Relaxed point defects in InS (I4/mmm)

Each is one defect in a periodic cell, named by the atoms that it adds and removes. Nearby atoms may have rearranged, and its site needn't be the most stable one. Unless it was free, the lattice is the bulk crystal's, which may come from another functional.

One interstitial Fe atom (FeIn24S24, charge +2, atomic moments summing to 3.7 μB), relaxed in r2SCAN:
49
Lattice="7.9621 -7.9621 0 0 0 -11.2717 9.9527 1.9905 -5.6359" pbc="T T T"
In 14.036 -2.29 -15.54
In 9.955 1.749 -15.55
S 11.934 -0.014 -15.169
S 13.991 -5.976 -13.035
S 17.849 -5.977 -13.027
S 9.939 -5.935 -13.036
S 5.973 -1.958 -12.98
S 9.979 -1.979 -12.966
In 7.96 -3.688 -12.698
In 3.989 0.332 -12.668
In 11.907 -3.749 -12.6
In 7.951 0.227 -12.625
In 11.943 -4.304 -9.881
In 7.977 -4.196 -9.925
In 15.921 -4.198 -9.902
In 4.021 -0.222 -9.946
In 11.88 -0.239 -9.921
In 7.968 -0.288 -9.847
S 5.949 -1.994 -9.582
S 9.959 -2.014 -9.569
S 6.046 -5.957 -9.52
S 9.899 -5.956 -9.509
S 13.954 -5.998 -9.511
S 13.892 -2.016 -9.524
S 9.926 1.959 -9.521
S 3.996 -3.957 -7.377
S 11.958 -3.975 -7.359
S 3.903 0.038 -7.415
S 7.953 -3.902 -7.3
S 7.952 -0.058 -7.275
In 10.303 -1.865 -7.09
In 5.633 -1.84 -7.103
In 14.09 -5.799 -7.005
In 5.975 -5.718 -6.999
In 9.964 -5.683 -6.999
In 1.895 -1.681 -7.004
Fe 7.964 -1.98 -5.638
In 13.927 -6.249 -4.273
In 9.802 -6.135 -4.27
In 5.627 -2.105 -4.186
In 10.295 -2.132 -4.174
S 7.98 -3.908 -3.998
S 7.977 -0.069 -3.977
S 12.027 -4.008 -3.86
S 3.971 0.005 -3.918
S 6.004 -5.932 -1.754
S 2.038 -1.956 -1.75
In 7.973 -7.737 -1.373
In 4.052 -3.734 -1.354

One interstitial Fe atom (FeIn24S24, charge +4, atomic moments summing to 3.6 μB), relaxed in r2SCAN:
49
Lattice="7.9621 -7.9621 0 0 0 -11.2717 9.9527 1.9905 -5.6359" pbc="T T T"
In 14.001 -2.194 -15.522
In 9.947 1.843 -15.53
S 11.909 -0.034 -15.199
S 9.956 -5.959 -13.029
S 13.994 -5.984 -13.025
S 9.892 1.961 -13.011
S 5.991 -1.973 -12.905
S 9.969 -1.994 -12.892
In 7.996 -3.786 -12.691
In 7.99 0.144 -12.664
In 4.049 0.227 -12.685
In 11.933 -3.845 -12.633
In 11.888 -4.203 -9.864
In 7.936 -4.113 -9.885
In 15.876 -4.132 -9.88
In 7.937 -0.191 -9.858
In 11.853 -0.157 -9.898
In 3.991 -0.127 -9.915
S 5.959 -1.977 -9.655
S 9.941 -2 -9.638
S 13.938 -5.973 -9.518
S 6.037 -5.933 -9.537
S 9.897 -5.949 -9.519
S 9.916 1.971 -9.547
S 3.939 -0.004 -7.37
S 11.934 -3.952 -7.325
S 4.022 -3.935 -7.346
S 7.95 -0.066 -7.266
S 11.947 -0.01 -7.346
S 7.97 -3.883 -7.245
In 5.7 -1.896 -7.191
In 10.248 -1.917 -7.172
In 5.979 -5.808 -7.018
In 9.996 -5.764 -7.011
In 14.11 -5.849 -7.016
In 1.924 -1.772 -7.023
Fe 7.964 -1.979 -5.639
In 13.895 -6.167 -4.261
In 9.782 -6.089 -4.259
In 5.685 -2.053 -4.098
In 10.228 -2.078 -4.086
S 7.979 -3.9 -4.011
S 7.96 -0.087 -4.033
S 3.993 -0.018 -3.953
S 3.98 -3.957 -3.93
S 11.994 -3.967 -3.905
S 6.012 -5.939 -1.73
In 8.022 -7.808 -1.395
In 4.084 -3.823 -1.378

One interstitial Fe atom (FeIn24S24, atomic moments summing to 2 μB), loosely relaxed in r2SCAN:
49
Lattice="7.9621 -7.9621 0 0 0 -11.2717 9.9527 1.9905 -5.6359" pbc="T T T"
In 13.958 -2.222 -15.539
In 10.079 1.823 -15.537
S 15.919 -3.986 -15.169
S 11.969 -0.028 -15.173
S 10.022 -5.964 -13.008
S 13.913 -5.904 -13.004
S 6.057 -1.964 -12.979
S 9.91 -1.956 -12.977
In 11.913 -3.736 -12.652
In 7.983 -3.757 -12.591
In 4.022 0.284 -12.63
In 7.973 0.272 -12.642
In 7.972 -4.289 -9.868
In 15.966 -4.271 -9.89
In 11.954 -4.226 -9.903
In 3.994 -0.264 -9.9
In 11.973 -0.258 -9.912
In 7.99 -0.234 -9.92
S 13.9 -5.931 -9.553
S 6.036 -1.983 -9.596
S 9.942 -1.974 -9.597
S 10.019 -6.004 -9.533
S 7.997 -7.929 -7.374
S 7.981 -4.025 -7.363
S 15.912 -3.984 -7.36
S 4.031 -3.941 -7.366
S 11.908 -3.898 -7.381
S 3.992 -0.018 -7.36
S 7.965 0.277 -7.405
In 5.83 -1.866 -7.097
In 10.141 -1.855 -7.096
In 5.98 -5.75 -7.003
In 9.969 -5.737 -7.003
In 13.988 -5.748 -7.017
In 1.97 -1.717 -7.017
Fe 7.985 -1.121 -5.702
In 9.988 -6.283 -4.263
In 13.845 -6.134 -4.261
In 6.075 -2.33 -4.21
In 9.87 -2.329 -4.2
S 7.981 0.228 -3.96
S 4.048 -3.953 -3.913
S 11.946 -3.911 -3.915
S 0.069 -0.012 -3.928
S 4.037 -0.047 -3.879
S 7.981 -4.192 -3.796
S 2.02 -2.006 -1.744
In 7.978 -7.717 -1.403
In 4.054 -3.706 -1.38

One interstitial Fe atom (FeIn24S24, charge +1, atomic moments summing to 2.9 μB), relaxed in r2SCAN:
49
Lattice="7.9621 -7.9621 0 0 0 -11.2717 9.9527 1.9905 -5.6359" pbc="T T T"
In 9.936 1.734 -15.55
In 14.02 -2.285 -15.539
S 11.93 -0.015 -15.17
S 13.971 -5.959 -13.022
S 17.872 -5.964 -13.026
S 9.946 -5.948 -13.025
S 5.971 -1.961 -12.968
S 9.985 -1.982 -12.969
In 7.967 -3.708 -12.695
In 4.004 0.321 -12.663
In 11.937 -3.746 -12.606
In 7.958 0.231 -12.627
In 11.926 -4.293 -9.886
In 7.973 -4.2 -9.924
In 15.928 -4.191 -9.9
In 3.992 -0.225 -9.941
In 11.894 -0.247 -9.92
In 7.96 -0.265 -9.849
S 5.943 -1.993 -9.58
S 9.962 -2.008 -9.579
S 6.024 -5.968 -9.522
S 9.918 -5.974 -9.52
S 13.947 -5.984 -9.522
S 13.904 -2.012 -9.524
S 9.938 1.974 -9.531
S 4 -3.954 -7.375
S 11.952 -3.972 -7.368
S 3.908 0.035 -7.411
S 7.963 -3.923 -7.338
S 7.946 -0.03 -7.306
In 10.257 -1.863 -7.086
In 5.687 -1.811 -7.092
In 14.078 -5.814 -7.006
In 5.992 -5.705 -6.999
In 9.955 -5.683 -7.003
In 1.911 -1.687 -7.006
Fe 7.965 -1.98 -5.637
In 13.938 -6.247 -4.267
In 9.814 -6.123 -4.269
In 10.243 -2.161 -4.186
In 5.672 -2.109 -4.188
S 7.988 -3.938 -3.967
S 12.02 -4.006 -3.864
S 3.978 0.002 -3.909
S 7.965 -0.047 -3.94
S 2.024 -1.962 -1.752
S 5.991 -5.948 -1.746
In 7.966 -7.742 -1.376
In 4.039 -3.725 -1.358

One interstitial Fe atom (FeIn24S24, charge +3, atomic moments summing to 3 μB), loosely relaxed in r2SCAN:
49
Lattice="7.9621 -7.9621 0 0 0 -11.2717 9.9527 1.9905 -5.6359" pbc="T T T"
In 9.97 1.746 -15.556
In 14.034 -2.285 -15.538
S 11.91 -0.049 -15.177
S 9.957 -5.938 -13.054
S 13.995 -5.972 -13.044
S 17.848 -5.979 -13.04
S 9.969 -1.969 -12.913
S 5.983 -1.949 -12.93
In 7.965 -3.694 -12.682
In 4.015 0.332 -12.673
In 11.929 -3.732 -12.6
In 7.968 0.23 -12.63
In 11.917 -4.304 -9.874
In 7.962 -4.199 -9.919
In 15.909 -4.247 -9.907
In 7.964 -0.281 -9.862
In 11.897 -0.257 -9.925
In 3.998 -0.238 -9.947
S 5.958 -2.003 -9.639
S 9.948 -2.021 -9.616
S 6.045 -5.955 -9.509
S 9.898 -5.961 -9.499
S 13.936 -5.995 -9.494
S 13.928 -1.988 -9.539
S 9.921 1.945 -9.51
S 4.02 -3.92 -7.367
S 3.924 0.014 -7.404
S 7.961 -3.88 -7.269
S 11.927 -3.946 -7.34
S 7.93 -0.079 -7.272
In 10.241 -1.854 -7.152
In 5.69 -1.827 -7.177
In 5.958 -5.717 -6.994
In 9.963 -5.687 -6.995
In 14.073 -5.744 -7
In 1.896 -1.685 -7.006
Fe 7.963 -1.98 -5.638
In 9.822 -6.195 -4.276
In 13.928 -6.243 -4.275
In 5.691 -2.118 -4.12
In 10.239 -2.146 -4.104
S 7.998 -3.889 -4.001
S 7.966 -0.091 -4.008
S 12.007 -3.985 -3.87
S 4.004 -0.026 -3.936
S 6.01 -5.918 -1.766
S 2.002 -1.982 -1.738
In 7.987 -7.687 -1.369
In 4.034 -3.716 -1.352
